Relaxed surfaces of Ba2Nb7O8Cl2 (I4/mmm)

Miller indices refer to the conventional cell with roughly a = 4.2 Å, c = 32.3 Å. A slab's termination, or an adsorbate's site, needn't be the most stable one. Unless it was free, the lattice is the bulk crystal's, which may come from another functional.

A (001) slab (2 Ba, 2 Cl, 7 Nb and 8 O atoms), relaxed in r2SCAN:
19
Lattice="4.2609 0 0 0 4.2609 0 0 0 29.6939" pbc="T T F"
Cl 0 0 7.914
Ba 2.13 2.13 9.003
O 2.13 0 10.599
O 0 2.13 10.599
Nb 0 0 10.85
Nb 2.13 0 12.736
Nb 0 2.13 12.736
O 2.13 2.13 12.801
Nb 0 0 14.847
O 2.13 0 14.847
O 0 2.13 14.847
O 2.13 2.13 16.893
Nb 2.13 0 16.958
Nb 0 2.13 16.958
Nb 0 0 18.844
O 2.13 0 19.095
O 0 2.13 19.095
Ba 2.13 2.13 20.691
Cl 0 0 21.78

A (100) slab (10 Ba, 10 Cl, 35 Nb and 40 O atoms), relaxed in r2SCAN:
95
Lattice="4.2609 0 0 0 32.3752 0 0 0 24.3218" pbc="T T F"
O 2.13 0 7.525
Ba 0 10.816 7.635
Ba 0 21.559 7.635
O 2.13 4.029 7.735
Cl 0 6.631 7.665
Cl 0 25.744 7.665
O 2.13 28.346 7.735
Nb 0 3.818 7.927
O 2.13 12.047 7.936
O 0 14.032 7.942
O 2.13 16.188 7.932
O 0 18.343 7.942
O 2.13 20.328 7.936
Nb 0 28.558 7.927
Nb 0 0 7.973
Nb 2.13 2.019 8.071
Nb 2.13 14.15 8.07
Nb 2.13 18.225 8.07
Nb 2.13 30.356 8.071
Ba 2.13 5.922 9.804
Cl 2.13 9.351 9.809
Cl 2.13 23.024 9.809
Ba 2.13 26.454 9.804
O 0 0 10.038
Nb 0 2.12 10.046
O 0 4.269 10.004
O 0 11.933 10.037
Nb 2.13 12.17 10.048
Nb 0 14.073 10.007
Nb 2.13 16.188 10.002
Nb 0 18.303 10.007
Nb 2.13 20.206 10.048
O 0 20.442 10.037
O 0 28.106 10.004
Nb 0 30.255 10.046
O 2.13 1.974 10.075
O 0 16.188 10.101
O 2.13 30.401 10.075
Nb 0 0 12.161
O 2.13 0 12.161
Nb 2.13 2.156 12.161
Nb 0 4.035 12.161
O 2.13 4.273 12.161
Cl 0 6.933 12.161
Ba 0 10.238 12.161
O 2.13 11.898 12.161
O 0 14.098 12.161
Nb 2.13 14.058 12.161
O 2.13 16.188 12.161
O 0 18.277 12.161
Nb 2.13 18.318 12.161
O 2.13 20.477 12.161
Ba 0 22.137 12.161
Cl 0 25.442 12.161
O 2.13 28.102 12.161
Nb 0 28.34 12.161
Nb 2.13 30.219 12.161
O 2.13 1.974 14.247
O 0 16.188 14.221
O 2.13 30.401 14.247
O 0 0 14.284
Nb 0 2.12 14.275
O 0 4.269 14.318
O 0 11.933 14.285
Nb 2.13 12.17 14.274
Nb 0 14.073 14.315
Nb 2.13 16.188 14.319
Nb 0 18.303 14.315
Nb 2.13 20.206 14.274
O 0 20.442 14.285
O 0 28.106 14.318
Nb 0 30.255 14.275
Ba 2.13 5.922 14.518
Cl 2.13 9.351 14.513
Cl 2.13 23.024 14.513
Ba 2.13 26.454 14.518
Nb 0 0 16.349
Nb 2.13 2.019 16.251
Nb 2.13 14.15 16.251
Nb 2.13 18.225 16.251
Nb 2.13 30.356 16.251
Nb 0 3.818 16.395
O 2.13 12.047 16.386
O 0 14.032 16.38
O 2.13 16.188 16.389
O 0 18.343 16.38
O 2.13 20.328 16.386
Nb 0 28.558 16.395
O 2.13 4.029 16.586
O 2.13 28.346 16.586
Cl 0 6.631 16.657
Ba 0 10.816 16.686
Ba 0 21.559 16.686
Cl 0 25.744 16.657
O 2.13 0 16.797

A (101) slab (6 Ba, 6 Cl, 21 Nb and 24 O atoms), relaxed in r2SCAN with the first 19 atoms held:
57
Lattice="4.2609 0 0 -2.1305 16.3272 0 0 0 28.1215" pbc="T T F"
O 0 11.002 12.124
Nb 2.13 11.26 12.158
Nb 0 13.12 12.403
O 0 15.215 12.679
Nb 2.13 15.215 12.679
Nb 2.13 0.984 12.955
Nb 0 2.843 13.2
O 2.13 3.101 13.234
Cl 0 5.776 13.585
Ba 0 9.119 14.026
O 2.13 10.724 14.237
Nb 2.13 12.842 14.515
O 0 12.924 14.526
O 2.13 14.937 14.791
O 2.13 0.624 15.056
Nb 0 0.706 15.067
O 0 2.823 15.346
Ba 2.13 4.428 15.557
Cl 2.13 7.772 15.997
O 0 11.79 7.728
Nb 2.13 11.92 7.985
O 0 15.841 8.092
Nb 0 13.757 8.336
Nb 2.13 15.786 8.519
O 2.13 3.516 8.819
Nb 2.13 1.469 8.855
Nb 0 3.288 8.99
Cl 0 6.193 9.187
Ba 0 9.675 9.533
O 2.13 11.333 9.993
Nb 2.13 13.444 10.226
O 0 13.519 10.342
O 2.13 15.518 10.568
Nb 0 1.284 10.788
O 2.13 1.142 10.852
O 0 3.403 11.103
Ba 2.13 5.076 11.146
Cl 2.13 8.414 11.694
O 0 10.441 16.353
Nb 2.13 10.669 16.406
Nb 0 12.547 16.674
O 0 14.655 16.849
Nb 2.13 14.65 16.963
Nb 2.13 0.399 17.225
Nb 0 2.283 17.429
O 2.13 2.52 17.454
Cl 0 5.011 17.883
O 2.13 10.246 18.42
Nb 2.13 12.337 18.587
Ba 0 8.724 18.651
O 0 12.27 18.707
O 2.13 14.374 18.986
Nb 0 0.107 19.132
O 2.13 0.16 19.269
O 0 2.187 19.534
Ba 2.13 3.575 19.875
Cl 2.13 6.876 20.221

A (103) slab (6 Ba, 6 Cl, 21 Nb and 24 O atoms), relaxed in r2SCAN with the first 24 atoms held:
57
Lattice="4.2609 0 0 -2.1305 17.4037 0 0 0 29.4236" pbc="T T F"
Ba 2.13 3.111 12.21
O 2.13 9.539 12.458
Nb 0 16.24 12.813
Nb 2.13 11.526 13.242
O 0 11.603 13.272
Cl 2.13 6.248 13.449
Nb 0 0.581 13.502
O 2.13 0.823 13.597
O 2.13 13.492 14.018
O 0 8.757 14.439
Nb 2.13 8.999 14.535
Cl 0 3.332 14.588
O 0 15.381 14.764
Nb 2.13 15.458 14.794
Nb 0 10.743 15.224
O 0 0.041 15.579
Ba 0 6.469 15.826
O 0 12.709 16
Nb 2.13 12.709 16
Ba 2.13 1.546 16.173
O 2.13 7.974 16.421
Nb 0 14.675 16.776
O 0 10.038 17.235
Nb 2.13 9.961 17.205
Ba 0 10.324 7.791
O 2.13 11.285 8.583
Cl 2.13 8.201 9.244
O 0 13.09 9.306
Nb 2.13 13.158 9.473
O 2.13 15.085 10.107
O 0 10.377 10.472
Nb 2.13 10.585 10.573
Cl 0 4.923 10.812
O 0 17.004 10.906
Nb 2.13 16.958 11
Nb 0 12.352 11.236
O 0 1.497 11.712
Ba 0 7.909 11.703
Nb 2.13 14.3 12.002
O 0 14.261 12.109
Cl 2.13 4.906 17.515
Nb 2.13 16.402 17.494
O 0 16.612 17.604
O 2.13 11.889 17.974
Nb 2.13 7.528 18.463
Cl 0 1.524 18.615
O 0 7.279 18.561
O 0 13.765 18.681
Nb 2.13 13.795 18.82
Nb 0 9.251 19.07
O 2.13 15.765 19.579
Nb 2.13 11.117 19.905
O 0 10.94 20.314
Ba 0 17.187 20.328
Nb 0 13.018 20.561
Nb 2.13 14.686 21.382
O 0 14.754 21.654

A (102) slab (10 Ba, 10 Cl, 35 Nb and 40 O atoms), relaxed in r2SCAN with the first 48 atoms held:
95
Lattice="4.2609 0 0 0 33.478 0 0 0 28.6769" pbc="T T F"
O 2.13 0.337 11.971
Nb 0 0.417 11.992
Ba 0 8.895 12.021
Nb 0 17.156 11.992
O 2.13 10.46 12.433
O 2.13 27.199 12.433
O 0 2.483 12.536
Nb 2.13 18.97 12.469
O 0 19.222 12.536
Nb 0 27.451 12.499
Ba 2.13 4.048 12.948
Nb 2.13 12.526 12.976
O 0 12.606 12.997
Nb 2.13 29.265 12.976
Cl 2.13 21.83 13.222
O 2.13 14.57 13.514
Nb 0 31.309 13.514
O 2.13 31.309 13.514
Cl 2.13 7.309 13.806
O 0 16.534 14.031
Nb 2.13 16.614 14.052
Ba 2.13 25.092 14.081
Nb 2.13 33.353 14.052
Nb 0 1.689 14.53
O 0 9.918 14.493
O 0 26.657 14.493
O 2.13 1.941 14.596
Nb 2.13 10.17 14.559
O 2.13 18.679 14.596
Nb 0 11.983 15.037
Ba 0 20.245 15.008
Nb 0 28.722 15.037
O 2.13 28.802 15.058
Cl 0 4.549 15.283
O 0 14.027 15.575
Nb 2.13 14.027 15.575
O 0 30.766 15.575
Cl 0 23.506 15.866
Ba 0 7.81 16.141
Nb 0 16.071 16.113
O 2.13 32.731 16.092
Nb 0 32.81 16.113
O 2.13 9.375 16.553
Nb 2.13 17.885 16.59
O 2.13 26.114 16.553
Nb 0 26.366 16.619
O 0 1.398 16.656
O 0 18.137 16.656
Ba 0 10.625 7.737
O 2.13 11.738 8.37
O 0 13.626 8.883
Nb 2.13 13.697 9.036
Cl 2.13 23.24 9.162
Cl 2.13 8.78 9.423
O 2.13 15.691 9.442
Ba 2.13 26.478 9.903
O 0 17.702 9.998
Nb 2.13 17.644 10.101
O 0 11.075 10.361
Nb 2.13 11.283 10.428
O 0 27.825 10.431
O 2.13 19.677 10.538
Ba 0 21.253 10.533
Nb 0 13.119 10.882
O 2.13 29.781 10.977
Nb 0 29.831 11.112
Cl 0 5.793 11.405
Nb 2.13 15.136 11.417
O 0 15.112 11.528
O 0 31.838 11.515
Cl 0 24.821 11.67
Nb 2.13 28.171 16.964
O 0 11.547 17.095
Nb 2.13 11.418 17.153
Ba 2.13 2.987 17.297
Cl 2.13 20.506 17.445
Nb 0 30.206 17.546
O 2.13 13.449 17.626
O 2.13 30.077 17.913
Cl 2.13 6.413 18.022
Nb 2.13 32.2 18.01
O 0 15.408 18.108
Nb 2.13 15.445 18.237
Nb 0 0.504 18.564
Nb 2.13 9.17 18.646
O 2.13 17.49 18.748
O 2.13 0.61 18.824
O 0 8.94 18.785
Nb 0 10.964 19.032
Ba 0 18.994 19.312
Nb 2.13 12.908 19.639
O 0 12.786 20.08
Nb 0 14.881 20.061
Nb 2.13 16.64 20.671
O 0 16.739 20.937

A (102) slab (10 Ba, 10 Cl, 35 Nb and 40 O atoms), relaxed in r2SCAN with the first 48 atoms held:
95
Lattice="4.2609 0 0 0 33.478 0 0 0 29.3634" pbc="T T F"
O 2.13 10.46 12.433
O 2.13 27.199 12.433
O 0 2.483 12.536
Nb 2.13 18.97 12.469
O 0 19.222 12.536
Nb 0 27.451 12.499
Ba 2.13 4.048 12.948
Nb 2.13 12.526 12.976
O 0 12.606 12.997
Nb 2.13 29.265 12.976
Cl 2.13 21.83 13.222
O 2.13 14.57 13.514
Nb 0 31.309 13.514
O 2.13 31.309 13.514
Cl 2.13 7.309 13.806
O 0 16.534 14.031
Nb 2.13 16.614 14.052
Ba 2.13 25.092 14.081
Nb 2.13 33.353 14.052
Nb 0 1.689 14.53
O 0 9.918 14.493
O 0 26.657 14.493
O 2.13 1.941 14.596
Nb 2.13 10.17 14.559
O 2.13 18.679 14.596
Nb 0 11.983 15.037
Ba 0 20.245 15.008
Nb 0 28.722 15.037
O 2.13 28.802 15.058
Cl 0 4.549 15.283
O 0 14.027 15.575
Nb 2.13 14.027 15.575
O 0 30.766 15.575
Cl 0 23.506 15.866
Ba 0 7.81 16.141
Nb 0 16.071 16.113
O 2.13 32.731 16.092
Nb 0 32.81 16.113
O 2.13 9.375 16.553
Nb 2.13 17.885 16.59
O 2.13 26.114 16.553
Nb 0 26.366 16.619
O 0 1.398 16.656
O 0 18.137 16.656
Ba 2.13 2.963 17.068
Nb 2.13 11.441 17.097
O 0 11.521 17.118
Nb 2.13 28.18 17.097
Ba 0 10.712 7.68
O 2.13 11.743 8.366
O 0 13.622 8.879
Nb 2.13 13.702 9.035
Cl 2.13 8.728 9.448
O 2.13 15.698 9.43
Ba 2.13 26.762 9.792
O 0 17.747 9.968
Nb 2.13 17.637 10.074
O 0 11.068 10.351
Nb 2.13 11.287 10.425
O 0 27.897 10.441
O 2.13 19.701 10.513
Ba 0 21.064 10.572
Nb 0 13.122 10.883
O 2.13 29.793 10.971
Nb 0 29.871 11.127
Nb 2.13 15.149 11.419
O 0 15.122 11.518
Cl 0 24.814 11.517
O 0 31.875 11.542
Ba 0 8.907 11.914
Nb 0 17.176 11.946
O 2.13 0.417 12.069
Nb 0 0.393 12.17
Cl 2.13 20.474 17.459
O 2.13 13.438 17.578
Nb 0 30.253 17.57
Cl 2.13 6.522 17.988
O 2.13 30.091 17.98
Nb 2.13 32.202 18.008
O 0 15.399 18.093
Nb 2.13 15.413 18.201
Nb 0 0.494 18.558
Nb 2.13 9.22 18.651
O 2.13 0.601 18.769
O 0 9.003 18.785
O 2.13 17.436 18.777
Nb 0 11.033 19.056
Cl 0 2.985 19.331
Ba 0 18.997 19.4
Nb 2.13 12.882 19.669
Nb 0 14.743 20.021
O 0 12.674 20.362
Nb 2.13 16.47 20.664
O 0 16.579 20.896
Cl 2.13 18.959 21.603
